Relaxed structures from a DFT study of these cases:
- HfI4 adsorbed on a full inhibitor layer of 3-hexyne (bound by hexyne → C6H9* + ½ H2; 2.7 per nm²) on bare Cu(111)
- the reaction HfI4 → HfI3* + I* at a full inhibitor layer of 3-hexyne (bound by hexyne → C6H9* + ½ H2; 2.7 per nm²) on bare Cu(111)
- HfI4 adsorbed on a full inhibitor layer of 3-hexyne (bound by hexyne → C6H9* + ½ H2; 2.7 per nm²), less one molecule per cell, on bare Cu(111)
- the reaction HfI4 → HfI3* + I* at a full inhibitor layer of 3-hexyne (bound by hexyne → C6H9* + ½ H2; 2.7 per nm²), less one molecule per cell, on bare Cu(111)

They can include metastable forms and reference structures, such as a clean host or a free molecule. Learned potentials proposed many of the starting structures, and made any amorphous part.

A slab (C18Cu108H27HfI4), relaxed in r2SCAN+rVV10 with the first 54 atoms held:
158
Lattice="13.0813 0 0 -6.5407 11.3288 0 0 0 27.5" pbc="T T F"
Cu 2.907 0 6
Cu 7.267 0 6
Cu 11.628 0 6
Cu 0.727 1.259 6
Cu 5.087 1.259 6
Cu 9.448 1.259 6
Cu -1.454 2.518 6
Cu 2.907 2.518 6
Cu 7.267 2.518 6
Cu 0.727 3.776 6
Cu 5.087 3.776 6
Cu 9.448 3.776 6
Cu -1.454 5.035 6
Cu 2.907 5.035 6
Cu 7.267 5.035 6
Cu -3.634 6.294 6
Cu 0.727 6.294 6
Cu 5.087 6.294 6
Cu -1.454 7.553 6
Cu 2.907 7.553 6
Cu 7.267 7.553 6
Cu -3.634 8.811 6
Cu 0.727 8.811 6
Cu 5.087 8.811 6
Cu -5.814 10.07 6
Cu -1.453 10.07 6
Cu 2.907 10.07 6
Cu 1.454 0 8.055
Cu 5.814 0 8.055
Cu 10.174 0 8.055
Cu -0.727 1.259 8.055
Cu 3.634 1.259 8.055
Cu 7.994 1.259 8.055
Cu 1.454 2.518 8.055
Cu 5.814 2.518 8.055
Cu 10.174 2.518 8.055
Cu -0.727 3.776 8.055
Cu 3.634 3.776 8.055
Cu 7.994 3.776 8.055
Cu -2.907 5.035 8.055
Cu 1.454 5.035 8.055
Cu 5.814 5.035 8.055
Cu -0.727 6.294 8.055
Cu 3.634 6.294 8.055
Cu 7.994 6.294 8.055
Cu -2.907 7.553 8.055
Cu 1.454 7.553 8.055
Cu 5.814 7.553 8.055
Cu -5.087 8.811 8.055
Cu -0.727 8.811 8.055
Cu 3.634 8.811 8.055
Cu -2.907 10.07 8.055
Cu 1.454 10.07 8.055
Cu 5.814 10.07 8.055
Cu -0.001 0.011 10.118
Cu 8.696 0.002 10.118
Cu 2.207 1.228 10.133
Cu 6.516 1.243 10.107
Cu 10.903 1.242 10.073
Cu 0.029 2.515 10.134
Cu 8.744 2.499 10.114
Cu 2.158 3.747 10.102
Cu 6.539 3.772 10.08
Cu 10.891 3.774 10.113
Cu -0.007 5.012 10.103
Cu 4.345 5.036 10.075
Cu 8.692 5.004 10.126
Cu -2.189 6.27 10.087
Cu 2.154 6.292 10.074
Cu 6.539 6.285 10.144
Cu -0.021 7.517 10.117
Cu 4.361 7.527 10.092
Cu 8.683 7.541 10.11
Cu -2.181 8.774 10.099
Cu 2.167 8.813 10.06
Cu 6.546 8.791 10.099
Cu -4.342 10.074 10.102
Cu -0.019 10.077 10.105
Cu 4.362 10.077 10.073
Cu -2.168 11.327 10.1
Cu 4.361 2.527 10.161
Cu 9.469 1.216 12.146
Cu 7.276 2.513 12.057
Cu 11.64 2.491 12.079
Cu 2.88 5.038 12.053
Cu 9.401 6.298 12.076
Cu 2.873 7.587 12.08
Cu -3.665 8.757 12.116
Cu 0.73 8.788 12.065
Cu 5.053 8.833 12.057
Cu -1.489 9.926 12.137
Cu 2.89 10.046 12.09
Cu -5.775 10.062 12.096
Cu 5.113 11.282 12.135
Cu 0.776 1.234 12.162
Cu 5.073 1.365 12.235
Cu 2.909 2.543 12.167
Cu 9.455 3.74 12.197
Cu 5.112 3.858 12.165
Cu -1.513 5.026 12.154
Cu 7.296 4.981 12.225
Cu 0.762 6.293 12.165
Cu 4.966 6.333 12.171
Cu -1.472 7.488 12.195
Cu -3.532 11.276 12.218
Cu 0.738 11.324 12.205
Cu 0.73 3.816 12.294
Cu 7.217 7.578 12.286
C 5.859 0.268 13.726
C 5.833 5.151 13.731
C -1.953 11.112 13.701
C 6.203 6.432 13.837
C 0.56 5.214 13.927
C -0.746 5.844 13.875
H 2.931 7.099 14.246
C 7.096 0.223 14.341
C 6.66 7.606 14.391
H 5.941 8.427 14.425
I 10.97 0.782 14.524
H 7.64 1.153 14.493
Hf -1.035 3.693 14.524
I 1.489 2.016 14.605
H -2.538 6.698 14.561
H 4.389 3.893 14.702
I 9.091 4.052 14.775
H 2.469 4.805 14.816
C -1.492 6.541 14.813
C 5.378 4.314 14.919
H 1.404 7.666 14.92
H 0.399 9.489 14.879
H -3.761 10.849 14.85
H 6.046 3.445 14.969
C 1.641 5.5 14.979
C 2.19 6.923 15.042
H 2.041 10.139 15.018
C -2.68 10.797 14.998
H 8.529 6.916 15.215
H -4.757 8.68 15.222
H -2.473 9.733 15.182
C 0.982 10.368 15.159
C 7.813 7.724 15.348
H 4.177 1.368 15.992
H 1.246 5.24 15.97
H 2.692 7.109 15.995
H -1.086 8.273 15.992
C -1.072 7.181 16.096
C 4.277 0.301 16.203
H 4.733 5.934 16.208
H 0.83 10.559 16.229
C 5.369 5.048 16.251
H -0.081 6.886 16.429
H 7.439 7.679 16.379
H 5.313 0.113 16.482
H 6.377 5.366 16.524
H -1.784 6.935 16.887
H 4.993 4.395 17.041
H 3.645 0.068 17.062
I -0.929 3.657 17.31

A slab (C18Cu108H27HfI4), relaxed in r2SCAN+rVV10 with the first 54 atoms held:
158
Lattice="13.0813 0 0 -6.5407 11.3288 0 0 0 27.5" pbc="T T F"
Cu 2.907 0 6
Cu 7.267 0 6
Cu 11.628 0 6
Cu 0.727 1.259 6
Cu 5.087 1.259 6
Cu 9.448 1.259 6
Cu -1.454 2.518 6
Cu 2.907 2.518 6
Cu 7.267 2.518 6
Cu 0.727 3.776 6
Cu 5.087 3.776 6
Cu 9.448 3.776 6
Cu -1.454 5.035 6
Cu 2.907 5.035 6
Cu 7.267 5.035 6
Cu -3.634 6.294 6
Cu 0.727 6.294 6
Cu 5.087 6.294 6
Cu -1.454 7.553 6
Cu 2.907 7.553 6
Cu 7.267 7.553 6
Cu -3.634 8.811 6
Cu 0.727 8.811 6
Cu 5.087 8.811 6
Cu -5.814 10.07 6
Cu -1.453 10.07 6
Cu 2.907 10.07 6
Cu 1.454 0 8.055
Cu 5.814 0 8.055
Cu 10.174 0 8.055
Cu -0.727 1.259 8.055
Cu 3.634 1.259 8.055
Cu 7.994 1.259 8.055
Cu 1.454 2.518 8.055
Cu 5.814 2.518 8.055
Cu 10.174 2.518 8.055
Cu -0.727 3.776 8.055
Cu 3.634 3.776 8.055
Cu 7.994 3.776 8.055
Cu -2.907 5.035 8.055
Cu 1.454 5.035 8.055
Cu 5.814 5.035 8.055
Cu -0.727 6.294 8.055
Cu 3.634 6.294 8.055
Cu 7.994 6.294 8.055
Cu -2.907 7.553 8.055
Cu 1.454 7.553 8.055
Cu 5.814 7.553 8.055
Cu -5.087 8.811 8.055
Cu -0.727 8.811 8.055
Cu 3.634 8.811 8.055
Cu -2.907 10.07 8.055
Cu 1.454 10.07 8.055
Cu 5.814 10.07 8.055
Cu 4.37 0 10.098
Cu 13.072 0.003 10.122
Cu 2.188 1.229 10.135
Cu 6.521 1.242 10.122
Cu 10.902 1.231 10.081
Cu 0.041 2.518 10.12
Cu 4.379 2.532 10.128
Cu 8.73 2.5 10.084
Cu 2.16 3.76 10.096
Cu 6.543 3.771 10.085
Cu 10.894 3.775 10.086
Cu -0.006 5.011 10.106
Cu 4.345 5.046 10.081
Cu 8.701 4.998 10.129
Cu -2.186 6.274 10.069
Cu 2.153 6.292 10.087
Cu 6.539 6.285 10.134
Cu -0.012 7.505 10.117
Cu 4.364 7.542 10.12
Cu 8.685 7.547 10.097
Cu -2.183 8.777 10.097
Cu 2.175 8.825 10.079
Cu 6.531 8.788 10.127
Cu -4.35 10.078 10.102
Cu -0.029 10.065 10.098
Cu 4.356 10.067 10.087
Cu 2.154 11.316 10.134
Cu -1.44 2.493 12.042
Cu 9.466 1.244 12.116
Cu 2.928 2.549 12.098
Cu 7.29 2.51 12.079
Cu -1.508 5.029 12.124
Cu 2.885 5.037 12.073
Cu 9.424 6.296 12.058
Cu 2.854 7.563 12.082
Cu -3.663 8.769 12.114
Cu 0.708 8.763 12.066
Cu 5.059 8.841 12.124
Cu -1.509 9.932 12.147
Cu -5.772 10.066 12.096
Cu 11.636 0.01 12.156
Cu 0.766 1.25 12.19
Cu 5.081 1.397 12.237
Cu 9.488 3.739 12.184
Cu 5.114 3.873 12.162
Cu 7.323 4.977 12.198
Cu 0.741 6.275 12.226
Cu 4.988 6.349 12.2
Cu -1.476 7.496 12.16
Cu 2.845 10.059 12.157
Cu -3.552 11.316 12.219
Cu 0.704 11.297 12.202
Cu 0.759 3.786 12.291
Cu 7.262 7.557 12.275
C 5.788 0.169 13.648
C 5.842 5.102 13.706
C -2.095 11.197 13.658
C 6.348 6.344 13.792
C 0.548 5.027 13.94
C -0.724 5.715 13.867
H 3.092 6.503 14.324
C 6.986 7.399 14.409
I 4.255 10.068 14.401
C 0.406 11.223 14.357
Hf -1.178 3.612 14.49
H -2.545 6.525 14.506
H 6.408 8.311 14.539
H 7.641 0.699 14.581
I 8.995 3.212 14.708
H -0.007 9.141 14.684
I 0.647 1.433 14.793
H 4.273 4.193 14.826
C -1.517 6.354 14.814
H 5.775 3.322 14.872
C 5.354 4.333 14.927
H -3.825 10.835 14.901
H 2.234 4.303 15.039
H 1.716 7.332 15.047
C -2.753 10.999 15.016
C 1.554 5.159 15.086
C 2.359 6.454 15.142
H -4.166 8.032 15.137
H 8.65 6.273 15.183
C 0.523 9.968 15.167
C 8.176 7.246 15.311
H 1.564 9.679 15.309
H -2.348 10.061 15.42
H 3.7 1.756 15.578
C 4.055 0.81 15.992
H 1.02 5.049 16.039
H 2.91 6.531 16.083
C -1.147 7.007 16.108
H -1.417 8.068 16.065
H 5.123 0.911 16.197
H 0.083 10.115 16.162
C 5.682 4.97 16.269
H 5.29 5.987 16.331
H -0.088 6.936 16.346
H 6.76 5.011 16.43
H 7.849 7.327 16.354
H 3.535 0.64 16.937
H -1.711 6.576 16.938
H 5.241 4.384 17.078
I -1.277 3.564 17.301

A slab (C18Cu108H27HfI4), relaxed in r2SCAN+rVV10 with the first 54 atoms held:
158
Lattice="13.0813 0 0 -6.5407 11.3288 0 0 0 27.5" pbc="T T F"
Cu 2.907 0 6
Cu 7.267 0 6
Cu 11.628 0 6
Cu 0.727 1.259 6
Cu 5.087 1.259 6
Cu 9.448 1.259 6
Cu -1.454 2.518 6
Cu 2.907 2.518 6
Cu 7.267 2.518 6
Cu 0.727 3.776 6
Cu 5.087 3.776 6
Cu 9.448 3.776 6
Cu -1.454 5.035 6
Cu 2.907 5.035 6
Cu 7.267 5.035 6
Cu -3.634 6.294 6
Cu 0.727 6.294 6
Cu 5.087 6.294 6
Cu -1.454 7.553 6
Cu 2.907 7.553 6
Cu 7.267 7.553 6
Cu -3.634 8.811 6
Cu 0.727 8.811 6
Cu 5.087 8.811 6
Cu -5.814 10.07 6
Cu -1.453 10.07 6
Cu 2.907 10.07 6
Cu 1.454 0 8.055
Cu 5.814 0 8.055
Cu 10.174 0 8.055
Cu -0.727 1.259 8.055
Cu 3.634 1.259 8.055
Cu 7.994 1.259 8.055
Cu 1.454 2.518 8.055
Cu 5.814 2.518 8.055
Cu 10.174 2.518 8.055
Cu -0.727 3.776 8.055
Cu 3.634 3.776 8.055
Cu 7.994 3.776 8.055
Cu -2.907 5.035 8.055
Cu 1.454 5.035 8.055
Cu 5.814 5.035 8.055
Cu -0.727 6.294 8.055
Cu 3.634 6.294 8.055
Cu 7.994 6.294 8.055
Cu -2.907 7.553 8.055
Cu 1.454 7.553 8.055
Cu 5.814 7.553 8.055
Cu -5.087 8.811 8.055
Cu -0.727 8.811 8.055
Cu 3.634 8.811 8.055
Cu -2.907 10.07 8.055
Cu 1.454 10.07 8.055
Cu 5.814 10.07 8.055
Cu 2.183 1.224 10.138
Cu 6.519 1.24 10.101
Cu 10.894 1.223 10.062
Cu 0.032 2.507 10.106
Cu 4.375 2.535 10.119
Cu 8.729 2.503 10.075
Cu 2.158 3.765 10.085
Cu 6.541 3.779 10.073
Cu 10.886 3.776 10.082
Cu -0.008 5.007 10.105
Cu 4.348 5.047 10.082
Cu 8.708 5.005 10.121
Cu -2.167 6.281 10.092
Cu 2.149 6.297 10.116
Cu 6.537 6.291 10.125
Cu -0.011 7.51 10.127
Cu 4.357 7.534 10.112
Cu 8.696 7.547 10.09
Cu -2.162 8.781 10.133
Cu 2.175 8.81 10.081
Cu 6.527 8.791 10.118
Cu -4.348 10.068 10.095
Cu -0.024 10.074 10.143
Cu 4.35 10.066 10.105
Cu -2.169 11.319 10.095
Cu 2.141 11.301 10.143
Cu 6.528 11.324 10.1
Cu 7.281 2.521 12.029
Cu 11.623 2.471 12.003
Cu 9.441 6.299 12.046
Cu 9.457 1.232 12.098
Cu 2.907 2.543 12.095
Cu -1.52 4.989 12.13
Cu 2.898 5.015 12.071
Cu 2.843 7.532 12.119
Cu -3.648 8.783 12.105
Cu 0.707 8.79 12.078
Cu 5.075 8.848 12.114
Cu -5.779 10.072 12.093
Cu 11.635 0.006 12.157
Cu 0.757 1.244 12.184
Cu 5.041 1.371 12.168
Cu 9.471 3.711 12.198
Cu 5.122 3.861 12.169
Cu 7.34 4.978 12.18
Cu 0.723 6.226 12.204
Cu 5.01 6.33 12.195
Cu 7.275 7.575 12.228
Cu -1.499 9.987 12.225
Cu 2.869 10.087 12.17
Cu -3.573 11.302 12.19
Cu 7.254 0.02 12.271
Cu 0.753 3.732 12.28
Cu -1.449 7.517 12.263
C 5.933 5.166 13.698
C -2.067 11.306 13.724
C 5.773 0.316 13.782
C -0.636 5.626 13.85
C 6.464 6.394 13.771
C 0.581 4.876 13.995
H 7.282 1.655 14.314
C -1.134 6.862 14.329
C 7.063 7.496 14.349
C 6.986 0.608 14.359
Hf -1.12 3.488 14.441
I 3.579 8.673 14.379
H -2.216 6.889 14.456
H 6.42 8.354 14.528
H 2.667 3.151 14.638
H 2.528 5.661 14.578
H 2.641 0.543 14.69
I 12.666 0.673 14.702
H 4.541 3.949 14.747
I 9.12 3.671 14.818
C 5.523 4.384 14.929
H 8.906 6.555 14.948
C 3.578 0.042 14.954
H 6.203 3.528 15.009
C 1.71 5.061 15.002
H 0.669 7.87 14.957
H -4.137 8.329 14.98
C 8.323 7.449 15.163
C -0.381 7.781 15.244
H -0.83 8.777 15.238
H -3.249 10.339 15.188
H 0.964 10.082 15.337
C 1.151 11.149 15.418
H 2.227 11.319 15.371
C 2.26 3.724 15.482
H 4.559 1.711 15.929
H 1.483 3.113 15.945
H 1.329 5.627 15.859
C 4.199 0.709 16.173
H 3.043 3.861 16.23
C 5.528 5.176 16.228
H 4.859 6.038 16.166
H 8.072 7.436 16.231
H -0.417 7.406 16.276
H 7.348 0.159 16.403
H 6.531 5.54 16.459
H 5.042 0.131 16.555
H 3.459 0.8 16.969
H 5.202 4.547 17.058
I -1.009 3.945 17.199

A slab (C18Cu108H27), relaxed in r2SCAN+rVV10 with the first 54 atoms held:
153
Lattice="13.0813 0 0 -6.5407 11.3288 0 0 0 25" pbc="T T F"
Cu 2.907 0 6
Cu 7.267 0 6
Cu 11.628 0 6
Cu 0.727 1.259 6
Cu 5.087 1.259 6
Cu 9.448 1.259 6
Cu -1.454 2.518 6
Cu 2.907 2.518 6
Cu 7.267 2.518 6
Cu 0.727 3.776 6
Cu 5.087 3.776 6
Cu 9.448 3.776 6
Cu -1.454 5.035 6
Cu 2.907 5.035 6
Cu 7.267 5.035 6
Cu -3.634 6.294 6
Cu 0.727 6.294 6
Cu 5.087 6.294 6
Cu -1.454 7.553 6
Cu 2.907 7.553 6
Cu 7.267 7.553 6
Cu -3.634 8.811 6
Cu 0.727 8.811 6
Cu 5.087 8.811 6
Cu -5.814 10.07 6
Cu -1.453 10.07 6
Cu 2.907 10.07 6
Cu 1.454 0 8.056
Cu 5.814 0 8.056
Cu 10.174 0 8.056
Cu -0.727 1.259 8.056
Cu 3.634 1.259 8.056
Cu 7.994 1.259 8.056
Cu 1.454 2.518 8.056
Cu 5.814 2.518 8.056
Cu 10.174 2.518 8.056
Cu -0.727 3.776 8.056
Cu 3.634 3.776 8.056
Cu 7.994 3.776 8.056
Cu -2.907 5.035 8.056
Cu 1.454 5.035 8.056
Cu 5.814 5.035 8.056
Cu -0.727 6.294 8.056
Cu 3.634 6.294 8.056
Cu 7.994 6.294 8.056
Cu -2.907 7.553 8.056
Cu 1.454 7.553 8.056
Cu 5.814 7.553 8.056
Cu -5.087 8.811 8.056
Cu -0.727 8.811 8.056
Cu 3.634 8.811 8.056
Cu -2.907 10.07 8.056
Cu 1.454 10.07 8.056
Cu 5.814 10.07 8.056
Cu 2.191 1.231 10.111
Cu 6.506 1.239 10.11
Cu 10.901 1.239 10.082
Cu 0.008 2.525 10.116
Cu 4.368 2.529 10.129
Cu 8.715 2.484 10.065
Cu 2.152 3.773 10.088
Cu 6.532 3.767 10.078
Cu 10.906 3.759 10.096
Cu -0.017 5.039 10.111
Cu 4.349 5.042 10.082
Cu 8.696 5.004 10.099
Cu -2.168 6.271 10.109
Cu 2.166 6.296 10.102
Cu 6.536 6.28 10.143
Cu -0.007 7.527 10.122
Cu 4.369 7.538 10.1
Cu 8.694 7.533 10.108
Cu -2.168 8.774 10.135
Cu 2.173 8.816 10.067
Cu 6.548 8.783 10.114
Cu -4.352 10.065 10.103
Cu -0.027 10.075 10.139
Cu 4.356 10.066 10.076
Cu -2.179 11.315 10.1
Cu 2.141 11.316 10.122
Cu 6.535 11.315 10.085
Cu 0.742 1.239 12.112
Cu 9.473 1.232 12.123
Cu 11.626 2.442 12.12
Cu 7.292 2.499 12.06
Cu 2.861 2.551 12.095
Cu 9.432 3.691 12.105
Cu 2.9 5.022 12.094
Cu 9.429 6.239 12.061
Cu 2.886 7.604 12.106
Cu -3.67 8.765 12.108
Cu 0.754 8.813 12.083
Cu 5.058 8.851 12.098
Cu -5.803 10.08 12.117
Cu 2.914 10.075 12.123
Cu 5.099 11.31 12.132
Cu 7.271 0.022 12.24
Cu 5.017 1.359 12.192
Cu 0.688 3.806 12.208
Cu 5.109 3.842 12.169
Cu -1.563 4.907 12.205
Cu 7.329 4.941 12.201
Cu 0.831 6.297 12.218
Cu 4.962 6.353 12.198
Cu -1.441 7.496 12.235
Cu -1.498 9.967 12.211
Cu -3.593 11.308 12.191
Cu 7.259 7.554 12.268
C 0.013 5.02 13.708
C 5.881 5.082 13.667
C -0.86 6.079 13.658
C 6.283 6.38 13.719
C -2.038 11.266 13.718
C 5.805 0.233 13.806
C 7.048 0.537 14.318
H 7.267 1.603 14.408
C -1.342 7.168 14.371
C 6.94 7.384 14.403
H -2.414 7.249 14.516
H 6.421 8.33 14.543
H 1.801 2.949 14.635
H 2.563 0.072 14.65
H 0.148 2.358 14.813
H 5.312 3.314 14.759
H 3.362 4.906 14.786
H 1.39 9.946 14.782
C 5.45 4.383 14.948
C -2.939 11.211 14.946
H 8.66 6.227 14.983
H 0.577 7.893 14.999
C 0.352 4.498 15.101
H 8.93 0.01 15.185
C 0.874 3.076 15.206
C 1.365 10.964 15.167
C 8.099 7.104 15.317
C -0.472 7.971 15.291
H -0.752 9.026 15.287
H -2.92 10.168 15.289
H -4.305 7.96 15.361
C 4.169 4.976 15.525
H 1.101 5.191 15.507
H 3.948 1.864 15.732
H 6.271 4.476 15.672
H -0.54 4.611 15.729
H 4.302 6.032 15.769
C 4.005 0.827 16.068
H 1.081 2.821 16.249
H 0.988 10.934 16.198
H 7.745 6.912 16.338
H -0.567 7.606 16.321
H 5.026 0.636 16.404
H 3.857 4.444 16.426
H 3.335 0.713 16.923
